Relaxed structures: amorphous Ga52Ge28Si20 oxide

A learned potential made each cell by melting and quenching, and DFT then relaxed it at 0 K.

A cell of the glass, with its volume free (Ga18Ge10O61Si7), relaxed in r2SCAN+rVV10:
96
Lattice="10.9399 0 0 0 10.9399 0 0 0 10.9399" pbc="T T T"
Ga 10.128 2.546 0.032
O 7.4 5.465 0.085
O 9.516 8.12 0.239
O 8.477 3.113 0.583
Ga 7.993 7.126 0.555
O 5.531 1.893 0.663
Si 6.667 0.719 0.791
O 6.01 10.145 0.765
O 2.588 7.208 1.153
O 0.242 10.082 1.158
Ga 1.724 3.181 1.257
O 0.339 1.958 1.44
O 9.573 5.457 1.757
Ga 10.502 8.565 1.785
Ge 8.433 4.109 2.006
O 4.461 5.066 2.006
O 7.049 7.355 2.143
O 7.401 0.891 2.204
O 1.253 4.694 2.197
Ga 0.483 0.418 2.369
O 0.385 7.147 2.486
Si 0.004 5.623 2.685
Ga 5.608 6.232 2.698
Si 2.804 7.523 2.724
O 2.852 2.832 2.798
O 4.448 7.945 2.875
O 9.39 3.144 3.135
O 7.16 4.721 3.061
O 2.076 8.926 3.086
Ga 3.119 4.681 3.196
O 9.32 8.861 3.243
O 9.976 0.396 3.622
O 4.753 0.461 3.608
O 1.793 0.394 3.723
Ga 7.704 8.14 3.743
Ga 6.606 0.547 3.824
O 2.596 6.349 3.789
Ga 4.728 9.451 3.94
Ga 3.271 1.542 4.051
O 6.56 9.59 4.075
O 10.574 5.293 4.234
Ge 9.231 1.848 4.258
O 5.592 6.053 4.645
Ge 1.974 9.76 4.635
Ga 9.919 9.776 4.74
O 7.566 1.773 4.881
Ga 7.497 5.288 4.88
O 3.681 4.203 5.044
O 8.138 6.961 5.021
O 3.538 9.523 5.32
O 10.434 2.351 5.437
Ge 10.479 4.131 5.522
O 0.55 9.429 5.531
Si 4.9 5.056 5.739
O 8.558 10.347 5.745
O 2.98 1.746 5.834
O 6.235 4.087 6.02
O 8.741 4.271 5.999
Ga 2.47 3.392 6.337
O 0.922 4.356 6.511
O 5.78 0.071 6.703
Ga 7.545 3.025 6.89
Ge 7.445 10.343 7.05
O 4.287 5.698 7.056
O 6.841 8.661 7.179
O 7.866 1.271 7.641
O 2.985 10.417 7.798
Ge 4.601 0.07 8.013
O 2.782 3.628 8.196
O 6.586 6.101 8.346
Ge 7.472 7.589 8.358
O 9.168 7.359 8.518
O 7.717 3.539 8.684
Ga 3.712 5.195 8.679
O 0.376 9.499 8.683
O 8.593 10.178 8.651
O 4.729 1.665 8.796
Si 8.527 0.843 9.113
O 5.365 9.932 9.176
Ge 1.854 10.233 9.168
Ga 1.784 2.671 9.423
Ga 9.861 8.799 9.415
O 9.911 1.51 9.484
Ge 6.903 4.806 9.496
O 2.919 6.494 9.59
O 5.168 4.241 9.7
O 1.753 0.906 9.786
O 7.113 8.243 10.096
Ge 4.671 2.587 10.282
O 2.595 9.123 10.298
O 7.546 0.821 10.384
O 0.623 3.617 10.485
Si 5.74 9.112 10.486
Si 3.167 7.654 10.668
O 3.076 3.006 10.842
O 4.771 7.901 10.876

A cell of the glass, with its volume free (Ga20Ge10O64Si7), relaxed in r2SCAN+rVV10:
101
Lattice="11.0523 0 0 0 11.0523 0 0 0 11.0523" pbc="T T T"
O 9.273 10.063 0.118
O 6.766 5.861 0.189
O 5.483 8.555 0.509
O 4.56 10.969 0.495
O 8.92 6.889 0.84
Ga 10.699 7.68 0.818
Ge 8.411 5.106 0.901
Ga 7.058 7.604 1.015
O 1.935 3.654 1.311
Ga 2.612 6.775 1.337
Ga 3.665 1.337 1.463
O 2.902 8.554 1.542
O 4.413 3.065 1.713
O 9.884 4.491 1.724
O 0.757 6.459 1.746
Ge 4.256 9.598 1.699
Ge 9.3 9.955 1.855
O 7.67 9.203 1.974
O 6.845 1.635 2.104
O 10.634 8.939 2.133
Si 3.127 4.023 2.319
O 7.348 4.579 2.298
O 3.346 5.581 2.521
O 9.344 0.462 2.615
O 3.452 0.023 2.708
Ga 5.967 3.105 2.797
Ge 10.829 5.447 2.834
O 6.49 7.061 2.792
Ge 7.837 0.971 3.355
O 4.979 9.32 3.413
Si 6.66 5.577 3.464
Ga 6.78 8.902 3.603
O 2.846 3.114 3.687
O 5.442 4.62 3.826
O 9.874 6.594 3.756
O 0.568 4.53 4.017
O 0.768 1.104 4.174
O 5.442 2.103 4.333
Ga 1.061 2.882 4.418
O 7.38 10.616 4.364
Ga 3.643 10.317 4.532
O 8.126 2.239 4.551
O 8.091 8.268 4.74
O 1.939 9.716 4.672
O 7.619 5.717 4.757
O 10.412 9.91 4.89
Si 0.726 10.719 4.924
Si 8.824 6.8 4.96
Ga 3.828 2.586 5.212
Ga 8.768 9.888 5.608
O 3.683 0.774 5.67
Ga 6.437 2.407 5.832
Ga 9.146 2.183 6.123
O 10.805 2.86 6.112
O 2.191 3.005 6.12
O 4.141 9.489 6.445
O 9.352 6.835 6.455
O 0.935 0.27 6.584
O 4.908 3.418 6.592
O 9.023 0.469 6.667
O 7.766 3.31 6.736
O 6.351 0.798 6.825
Ge 1.043 2.092 7.035
Ga 4.656 0.167 7.172
O 8.042 9.233 7.263
Ga 3.029 8.87 7.746
O 1.11 8.849 7.8
Ga 7.632 10.963 7.835
Ga 8.468 7.479 7.961
Ge 0.936 10.738 8.342
O 4.187 1.669 8.434
Ge 4.58 3.462 8.361
Ge 7.844 3.799 8.444
O 7.78 5.547 8.366
O 1.834 6.326 8.458
O 9.379 2.926 8.578
O 4.731 5.524 8.566
O 1.064 1.576 8.677
O 2.615 10.444 8.871
O 5.21 10.393 8.905
Ge 0.571 7.509 8.951
O 3.835 7.793 9.023
O 10.432 10.54 9.036
O 9.925 7.291 9.074
O 6.229 3.49 9.163
O 3.049 4.034 9.179
O 6.835 7.744 9.182
Si 3.268 6.06 9.259
O 7.981 0.513 9.472
Ga 6.334 5.943 9.451
Ga 5.376 8.752 9.69
Ga 3.87 0.462 9.843
Si 9.42 0.203 10.115
Si 9.967 3.073 10.127
O 0.294 3.848 10.145
Ga 1.966 3.258 10.556
O 8.623 3.958 10.599
O 0.921 7.984 10.59
O 10.025 1.575 10.759
O 3.228 6.004 10.849
O 2.761 1.589 10.902

A cell of the glass, with its volume free (Ga18Ge10O63Si8), relaxed in r2SCAN+rVV10:
99
Lattice="10.9185 0 0 0 10.9185 0 0 0 10.9185" pbc="T T T"
O 0.566 7.482 0.059
O 8.155 2.868 0.17
O 10.27 9.81 0.327
O 4.359 4.369 0.449
O 5.6 10.861 0.639
O 10.028 5.076 0.71
O 7.009 5.233 0.728
O 5.88 7.563 0.671
Ga 6.602 1.517 0.795
Ge 8.425 4.349 1.034
Ga 2.197 7.414 1.138
Ga 5.012 9.116 1.067
O 8.251 0.527 1.339
Ge 10.353 8.397 1.257
O 3.228 2.449 1.744
O 3.156 8.927 1.726
Si 4.425 3.444 1.79
O 8.995 7.565 1.848
O 1.481 0.17 1.886
O 5.902 2.808 1.902
O 0.279 2.983 2.148
O 2.055 5.788 2.065
Ga 0.361 4.732 2.279
O 0.855 8.461 2.345
Ga 1.673 1.901 2.516
Si 1.925 9.753 2.601
O 8.517 4.424 2.78
O 5.665 9.044 2.934
Si 8.47 0.506 2.977
O 4.234 4.585 3.152
O 6.766 6.257 3.192
Ga 8.739 6.355 3.23
O 6.894 0.478 3.403
O 9.087 1.85 3.524
Si 2.802 5.499 3.533
O 10.506 5.803 3.644
O 9.377 10.261 3.678
Si 5.817 10.342 3.928
O 3.264 6.91 4.129
Ga 5.799 5.072 4.209
O 2.06 9.88 4.19
O 2.201 1.884 4.266
Ga 8.392 3.28 4.259
O 1.739 4.606 4.297
Ga 6.462 7.771 4.255
O 4.503 0.087 4.513
O 8.296 7.424 4.724
O 6.644 3.566 4.859
Ge 1.913 0.47 5.17
O 6.49 9.458 5.168
Ga 0.133 4.942 5.305
Si 9.883 10.444 5.289
O 5.406 6.57 5.357
O 0.206 0.498 5.545
O 9.423 3.958 5.591
O 10.341 8.942 5.746
Ge 3.767 7.302 5.885
O 8.656 0.152 6.144
O 3.812 9.002 6.077
Ge 9.213 7.707 6.207
O 5.866 1.057 6.437
Ge 4.451 10.686 6.351
O 2.262 6.524 6.469
Ga 6.121 2.832 6.571
O 10.013 6.207 6.62
O 2.885 0.502 6.663
Ga 7.185 10.256 6.756
O 0.844 4.156 6.876
O 5.072 4.271 6.983
O 7.418 5.843 7.243
Ga 8.837 4.65 7.256
O 7.988 8.51 7.251
Ge 1.872 5.287 7.621
O 4.554 7.041 7.647
O 7.636 3.054 7.678
Ge 5.765 5.68 7.78
O 5.606 10.045 7.787
O 3.172 4.743 8.659
O 10.244 8.344 8.751
O 2.013 8.35 8.802
O 0.71 6.047 8.888
O 9.444 4.023 8.975
Ga 8.447 8.34 9.047
Ga 3.755 7.888 9.147
Ge 8.226 2.448 9.264
Si 0.659 7.686 9.286
O 9.446 1.213 9.361
O 5.673 5.842 9.533
Ga 5.883 10.525 9.643
O 7.691 9.861 9.746
O 6.643 1.474 9.765
Ga 10.838 4.651 9.984
O 8.035 6.91 10.008
O 4.534 9.233 10.056
Ge 3.041 4.913 10.403
O 3.169 6.705 10.611
Ga 9.009 10.901 10.612
Si 6.636 6.487 10.706
O 1.495 4.2 10.776

A cell of the glass, with its volume free (Ga20Ge11O66Si7), relaxed in r2SCAN+rVV10:
104
Lattice="11.0559 0 0 0 11.0559 0 0 0 11.0559" pbc="T T T"
Ga 2.144 2.788 0.009
O 6.783 2.195 0.184
O 3.977 2.889 0.179
O 10.34 3.538 0.239
O 9.265 8.46 0.271
Si 1.265 10.633 0.505
O 0.639 7.367 0.798
O 1.915 1.05 0.871
O 2.5 9.603 0.93
O 5.01 0.245 0.951
Ga 2.423 7.703 0.988
Ga 6.886 10.873 1.086
Ge 5.878 7.038 1.243
Ge 4.721 1.955 1.41
O 4.435 8.045 1.446
O 11.031 10.45 1.455
O 1.543 3.47 1.687
O 8.303 0.785 1.846
Ga 7.647 2.55 1.822
O 5.3 5.454 1.791
Ge 10.764 3.722 1.947
Ga 4.221 9.89 1.986
O 8.782 3.893 2.37
O 7.144 7.331 2.43
Ga 10.011 0.393 2.529
O 6.235 9.855 2.533
Ga 1.74 1.76 2.615
O 5.974 2.44 2.611
O 10.774 2.114 2.696
O 2.31 6.795 2.732
O 3.635 1.551 2.824
O 10.998 5.127 2.994
Si 5.057 5.216 3.413
Si 0.962 6.273 3.563
Ge 7.069 8.694 3.562
O 3.463 9.537 3.571
O 4.032 4.041 3.696
O 0.11 7.598 3.858
O 8.788 9.086 3.862
O 1.367 0.578 3.97
Ga 3.377 7.819 4.009
Ga 8.379 4.564 4.091
O 6.506 4.945 4.196
O 4.665 6.563 4.245
Ga 4.541 2.398 4.269
O 9.728 0.391 4.374
O 8.597 6.2 4.942
O 1.603 5.738 5.011
Ga 9.807 7.577 5.02
O 7.087 10.745 5.007
O 6.523 8.181 5.136
O 8.48 3.214 5.254
Ge 8.745 10.296 5.31
Si 1.411 1.204 5.431
O 2.81 2.127 5.435
Ga 9.619 1.926 5.535
Ga 6.701 6.407 5.452
O 5.6 1.931 5.659
O 2.476 8.169 5.691
O 4.477 10.45 5.82
O 0.278 2.225 5.929
Ge 5.884 0.283 6.173
O 9.327 8.923 6.289
Ge 1.568 6.778 6.442
Ga 2.933 9.839 6.39
O 1.517 0.045 6.594
O 9.054 0.515 6.732
O 4.305 4.101 6.691
O 10.912 7.12 6.691
Ge 3.138 2.895 7.016
O 6.637 5.756 7.172
O 1.733 3.979 7.318
O 6.55 0.001 7.783
Ga 5.708 4.27 7.796
O 2.558 6.655 7.901
Ga 9.789 8.208 7.993
O 3.293 1.602 8.165
O 2.803 9.768 8.241
Ge 8.215 0.191 8.292
O 5.165 8.191 8.289
Ga 1.924 0.389 8.639
O 6.305 2.782 8.579
O 8.066 7.556 8.732
Ge 0.866 3.677 8.776
O 10.345 4.378 8.806
Ga 6.25 6.845 8.756
Ga 3.493 8.249 8.88
O 9.031 9.828 8.912
O 5.033 5.35 9.219
O 8.496 1.562 9.333
O 10.931 7.775 9.331
Ga 3.23 5.62 9.386
O 1.079 2.103 9.515
Si 7.35 2.652 9.77
O 8.055 4.105 10.038
O 1.955 4.459 10.01
O 1.015 10.586 9.98
Ge 7.973 8.667 10.173
Si 9.588 4.55 10.257
O 3.125 7.193 10.37
O 7.001 10.055 10.551
O 6.632 7.276 10.718
Si 10.473 7.445 10.848
O 9.678 6.007 10.858

A cell of the glass, with its volume free (Ga18Ge10O61Si7), relaxed in r2SCAN+rVV10:
96
Lattice="11.0988 0 0 0 11.0988 0 0 0 11.0988" pbc="T T T"
O 7.366 6.104 0.288
O 5.117 1.438 0.421
O 1.038 4.523 0.504
O 4.217 4.673 0.539
Ga 5.441 6.081 0.488
O 2.648 0.064 0.623
Ge 3.404 1.64 0.601
Ge 10.964 3.25 0.68
O 2.165 7.034 0.741
Ga 7.945 4.43 0.862
O 5.371 7.95 0.852
O 7.699 1.443 1.083
Ge 7.688 10.83 1.454
O 10.447 7.899 1.703
O 2.832 2.348 2.088
Ga 1.052 7.47 2.148
O 9.187 10.305 2.135
O 10.878 2.811 2.336
Ga 2.335 10.564 2.282
O 5.621 6.032 2.437
O 6.197 10.503 2.364
Ga 6.193 7.813 2.574
O 7.826 4.246 2.663
O 7.955 8.047 2.743
Si 9.416 8.723 2.652
O 2.141 8.824 2.83
Ga 1.276 2.104 3.097
O 0.903 0.269 3.21
O 5.169 3.288 3.217
Ge 6.301 4.66 3.37
O 0.998 6.246 3.511
O 3.767 10.692 3.634
Si 5.386 10.333 3.741
O 5.22 8.689 3.946
O 10.127 8.937 4.094
Ge 3.786 3.241 4.308
O 3.429 5.012 4.48
Ga 3.046 9 4.473
O 2.2 2.588 4.6
Ga 0.097 10.294 4.554
O 6.305 5.44 4.935
Ge 1.986 6.042 4.866
O 6.09 11.087 4.942
O 3.266 7.323 5.243
O 1.647 9.73 5.444
Ga 4.729 6.03 5.562
O 4.733 3.042 5.803
O 10.578 10.912 6.217
O 1.123 5.601 6.288
Ga 6.049 0.165 6.716
O 8.056 8.79 7.006
O 5.86 6.999 7.132
O 3.885 5.523 7.205
Ga 1.132 10.336 7.211
O 7.777 0.441 7.277
Ge 4.207 2.57 7.389
Ga 9.351 10.064 7.352
O 4.644 0.916 7.537
O 5.51 9.523 7.456
O 2.487 2.99 7.594
Ga 1.829 4.788 7.714
Si 6.688 8.343 7.651
O 2.836 10.027 7.729
O 10.94 9.104 8.014
Si 4.669 6.51 8.243
O 9.008 2.575 8.408
O 0.954 0.668 8.515
Si 4.067 9.455 8.473
O 3.851 7.834 8.62
Si 8.266 1.206 8.658
O 5.024 3.383 8.711
O 0.392 3.942 8.712
O 8.693 5.597 8.672
Ga 9.642 4.146 9.013
O 9.361 0.024 9.083
Ga 1.391 2.359 9.073
O 6.72 8.025 9.259
O 2.655 5.198 9.423
O 0.55 6.765 9.541
O 6.99 1.295 9.633
O 5.193 5.793 9.588
Ge 10.897 8.367 9.67
Ga 8.152 6.811 9.867
O 4.577 10.035 9.863
Ga 11.026 0.14 9.981
Ge 4.121 4.172 9.987
O 9.257 8.198 10.095
O 2.946 2.619 10.258
O 0.271 1.873 10.701
Ge 1.573 5.911 10.696
Ga 5.915 9.146 10.67
O 0.481 9.655 10.655
O 6.666 3.534 11.015
O 9.514 3.959 11.04
Si 6.584 1.942 11.07
O 7.411 10.006 11.079

A cell of the glass, with its volume free (Ga20Ge10O66Si8), relaxed in r2SCAN+rVV10:
104
Lattice="11.0082 0 0 0 11.0082 0 0 0 11.0082" pbc="T T T"
O 7.144 4.561 0.029
Ga 2.753 7.422 0.118
O 2.865 9.222 0.099
O 4.452 6.78 0.308
Ge 5.915 7.708 0.355
O 10.863 8.836 0.469
O 1.286 6.385 0.751
Ga 10.357 2.127 0.934
O 3.475 3.55 0.862
Ga 1.867 4.447 0.996
Si 4.345 2.215 1.144
Ga 10.562 7.17 1.102
O 7.395 10.676 1.222
O 5.927 2.405 1.596
Ge 7.729 4.11 1.553
O 8.634 2.609 1.738
O 0.419 3.478 1.704
O 10.797 0.705 1.934
O 9.023 5.282 1.947
O 6.808 7.84 1.925
O 3.649 1.19 2.204
Ga 7.316 1.304 2.226
O 2.18 4.915 2.826
O 4.695 6.083 2.763
O 9.951 7.506 2.781
Ga 7.379 9.619 2.847
O 6.791 4.509 3.014
Ga 6.365 6.569 3.3
O 8.469 0.381 3.393
Si 3.622 5.181 3.511
Ge 9.384 5.964 3.517
Ge 10.198 0.717 3.58
Ga 0.787 3.598 3.577
O 5.945 10.51 3.571
Si 3.079 0.857 3.693
O 4.237 3.712 3.859
O 2.604 10.349 3.906
O 1.925 1.945 4.034
O 10.83 5.276 4.134
O 6.609 1.935 4.157
Ge 5.914 3.543 4.244
O 8.338 8.928 4.216
Ga 10.246 8.659 4.345
O 7.933 6.254 4.424
O 10.524 2.258 4.469
O 0.994 7.872 4.527
O 10.864 10.387 4.483
Si 5.772 0.577 4.739
O 5.932 7.7 4.71
O 4.257 1.102 4.825
O 3.216 6.086 4.823
Ga 1.329 6.031 5.184
Ga 1.908 9.353 5.247
O 1.446 4.061 5.384
Ga 4.433 7.313 5.602
Ga 7.719 7.864 5.638
Ga 1.075 2.292 5.754
O 6.14 4.258 5.778
O 9.664 7.656 5.899
O 6.312 0.238 6.225
O 3.314 8.631 6.272
O 9.175 4.17 6.425
O 0.675 9.48 6.827
O 1.501 0.97 6.903
O 1.479 6.739 6.912
Ga 7.412 4.088 7.038
O 4.588 6.407 7.242
Ga 10.933 7.75 7.185
O 7.082 8.219 7.255
O 9.756 0.873 7.571
Si 10.078 4.294 7.72
Ge 0.258 11.001 7.661
Ge 6.243 1.061 7.76
O 7.446 2.344 7.823
O 0.399 3.314 7.839
Ga 3.048 7.393 7.81
O 4.755 1.94 8.074
O 10.555 5.789 8.091
O 7.203 5.477 8.223
Ga 6.078 7.103 8.245
Ga 9.051 1.934 8.911
O 4.417 8.252 8.869
O 9.2 3.855 9.048
O 10.748 7.989 9.035
O 3.493 10.86 8.952
O 6.494 10.894 9.031
O 2.423 2.32 9.247
Si 3.76 1.424 9.252
Si 1.004 3.02 9.348
O 2.102 6.877 9.409
O 0.277 10.507 9.37
Ge 0.424 6.205 9.626
Ga 8.126 5.543 9.851
Si 10.41 9.296 10.012
O 8.789 9.51 9.969
Ge 4.132 9.597 9.967
O 1.165 4.483 10.089
O 6.953 7.143 10.055
O 10.897 2.162 10.156
Ge 7.581 10.692 10.437
O 8.429 1.239 10.46
O 9.888 6.133 10.634
O 4.447 1.429 10.715
O 5.673 9.438 10.909
